Relaxed structures: P213 PdGa(100) on Fm-3m YSb(100)

4 cells of PdGa(100) on 5 of YSb(100), with [001] along [01-3]; the film is strained by +0.1% and +0.1% in the plane and +0.1% along its normal. The learned potential PET-MAD placed the film on the substrate, for up to three pairs of terminations. DFT then relaxed up to 6 Å on each side of the interface, with the rest of the substrate held and the rest of the film rigid, and the same atoms of each slab alone.

The interface (40 Ga, 40 Pd, 20 Sb and 20 Y atoms), relaxed in r2SCAN+rVV10:
120
Lattice="4.3787 8.7574 0 -8.7574 4.3787 0 0 0 35.84" pbc="T T F"
Sb -0.003 0.008 6.773
Sb -4.381 4.386 6.773
Sb -0.003 4.386 6.773
Sb -4.381 8.765 6.773
Sb -0.003 8.765 6.773
Y -2.193 2.198 7.022
Y -6.572 6.577 7.022
Y -2.193 6.577 7.022
Y 2.186 6.577 7.022
Y -2.193 10.955 7.022
Y 0.001 0.006 9.931
Y -4.378 4.385 9.931
Y 0.001 4.385 9.931
Y -4.378 8.764 9.931
Y 0.001 8.764 9.931
Sb -2.191 2.196 10.011
Sb -6.569 6.575 10.011
Sb -2.191 6.575 10.011
Sb 2.188 6.575 10.011
Sb -2.191 10.953 10.011
Sb -4.359 4.379 13.031
Sb 0.001 4.385 12.982
Y -2.179 2.175 13.083
Y -6.554 6.558 13.079
Y -2.196 6.614 13.069
Y 2.167 6.595 13.078
Sb -4.394 8.793 13.066
Sb -0.001 8.787 13.097
Sb 4.372 8.752 13.052
Y -2.182 10.958 13.057
Y 0.004 4.367 15.969
Y -4.22 4.438 16.09
Sb -2.171 6.671 16.122
Sb -2.185 11.05 16.148
Sb -2.099 2.193 16.227
Sb -6.584 6.496 16.194
Sb 2.072 6.576 16.226
Y -4.503 8.767 16.166
Y -4.405 13.079 16.155
Y -0.085 8.886 16.298
Pd -5.487 3.121 18.535
Pd -1.111 1 18.625
Pd 1.226 5.273 18.579
Ga -5.209 5.775 18.613
Pd -3.166 7.443 18.554
Ga -0.868 3.619 18.747
Ga 1.484 7.897 18.738
Ga -2.914 10.006 18.664
Ga -1.055 6.304 19.336
Ga -3.382 2.032 19.379
Ga -7.744 4.192 19.395
Ga -5.415 8.477 19.409
Pd -3.1 4.612 19.539
Pd -7.432 6.81 19.482
Pd -0.752 8.936 19.507
Pd -5.134 11.129 19.505
Pd -5.738 4.753 20.919
Pd -1.339 2.577 20.996
Ga 0.709 4.372 21.015
Ga -3.664 6.559 21.025
Pd 0.92 6.923 21.004
Ga 2.904 8.732 21.025
Pd -3.444 9.111 20.999
Ga -1.459 10.916 21.008
Ga -3.448 3.691 21.92
Ga -7.817 5.872 21.887
Pd -5.851 7.557 21.939
Ga -1.196 8.032 21.921
Ga -5.577 10.22 21.897
Pd -1.473 5.362 21.953
Pd 0.735 9.743 21.978
Pd -3.64 11.941 21.962
Pd -1.002 0.821 23.399
Pd -5.392 3.008 23.394
Pd 1.189 5.189 23.391
Ga -5.2 5.58 23.428
Pd -3.192 7.375 23.401
Ga -0.814 3.402 23.455
Ga 1.375 7.775 23.462
Ga -2.996 9.969 23.456
Ga -3.278 1.867 24.342
Ga -7.657 4.056 24.342
Ga -1.088 6.245 24.342
Ga -5.467 8.435 24.342
Pd -3.032 4.559 24.414
Pd -7.411 6.749 24.414
Pd -0.843 8.938 24.414
Pd -5.222 11.127 24.414
Pd -1.284 2.557 25.818
Pd -5.662 4.746 25.818
Pd 0.906 6.936 25.818
Pd -3.473 9.125 25.818
Ga 0.692 4.354 25.887
Ga -3.687 6.543 25.887
Ga 2.881 8.733 25.887
Ga -1.498 10.922 25.887
Ga -3.413 3.673 26.766
Pd -1.45 5.402 26.755
Ga -7.792 5.862 26.766
Pd -5.829 7.591 26.755
Ga -1.224 8.052 26.766
Pd 0.739 9.78 26.755
Ga -5.603 10.241 26.766
Pd -3.64 11.97 26.755
Pd -1.031 0.829 28.25
Pd -5.41 3.019 28.25
Pd 1.159 5.208 28.25
Pd -3.22 7.397 28.25
Ga -0.761 3.404 28.457
Ga -5.14 5.593 28.457
Ga 1.428 7.783 28.457
Ga -2.95 9.972 28.457
Ga -3.205 2.026 29.145
Ga -7.584 4.215 29.145
Pd -2.924 4.58 29.092
Ga -1.016 6.404 29.145
Pd -7.302 6.77 29.092
Ga -5.395 8.594 29.145
Pd -0.734 8.959 29.092
Pd -5.113 11.148 29.092

The strained slab of P213 PdGa(100) alone (40 Ga and 40 Pd atoms), relaxed in r2SCAN+rVV10:
80
Lattice="4.3787 8.7574 0 -8.7574 4.3787 0 0 0 24" pbc="T T F"
Pd -1.061 0.939 6.801
Pd -5.439 3.128 6.801
Ga -0.743 3.571 6.786
Pd 1.129 5.317 6.801
Ga -5.121 5.761 6.786
Pd -3.25 7.507 6.801
Ga 1.447 7.949 6.785
Ga -2.932 10.139 6.785
Ga -3.308 1.976 7.417
Ga -7.686 4.166 7.417
Ga -1.118 6.355 7.416
Ga -5.497 8.544 7.417
Pd -2.992 4.582 7.62
Pd -7.371 6.771 7.62
Pd -0.802 8.961 7.619
Pd -5.181 11.15 7.62
Pd -1.302 2.598 9.105
Ga 0.738 4.369 9.143
Pd -5.681 4.787 9.105
Ga -3.64 6.559 9.143
Pd 0.887 6.977 9.105
Ga 2.928 8.748 9.143
Pd -3.492 9.166 9.105
Ga -1.451 10.937 9.143
Ga -3.411 3.695 10.004
Pd -1.446 5.394 10.048
Ga -7.789 5.884 10.004
Pd -5.825 7.584 10.048
Ga -1.221 8.073 10.004
Pd 0.743 9.773 10.048
Ga -5.6 10.263 10.004
Pd -3.635 11.962 10.048
Pd -0.992 0.835 11.502
Pd -5.371 3.024 11.502
Ga -0.81 3.418 11.549
Pd 1.197 5.213 11.502
Ga -5.188 5.607 11.549
Pd -3.182 7.403 11.502
Ga 1.38 7.797 11.549
Ga -2.999 9.986 11.549
Ga -3.267 1.889 12.437
Ga -7.646 4.079 12.437
Ga -1.078 6.268 12.437
Ga -5.456 8.457 12.437
Pd -3.022 4.582 12.509
Pd -7.4 6.771 12.509
Pd -0.832 8.961 12.509
Pd -5.211 11.15 12.509
Pd -1.273 2.58 13.913
Pd -5.652 4.769 13.913
Pd 0.916 6.958 13.913
Pd -3.462 9.148 13.913
Ga 0.702 4.377 13.982
Ga -3.676 6.566 13.982
Ga 2.892 8.755 13.982
Ga -1.487 10.945 13.982
Pd -1.439 5.424 14.85
Pd -5.818 7.614 14.85
Pd 0.75 9.803 14.85
Pd -3.629 11.992 14.85
Ga -3.402 3.696 14.861
Ga -7.781 5.885 14.861
Ga -1.213 8.074 14.861
Ga -5.592 10.264 14.861
Pd -1.02 0.852 16.345
Pd -5.399 3.042 16.345
Pd 1.169 5.231 16.345
Pd -3.209 7.42 16.345
Ga -0.75 3.427 16.552
Ga -5.129 5.616 16.552
Ga 1.439 7.805 16.552
Ga -2.939 9.995 16.552
Ga -3.195 2.048 17.239
Ga -7.573 4.237 17.239
Pd -2.913 4.603 17.186
Ga -1.005 6.427 17.239
Pd -7.292 6.792 17.186
Ga -5.384 8.616 17.239
Pd -0.723 8.982 17.186
Pd -5.102 11.171 17.186
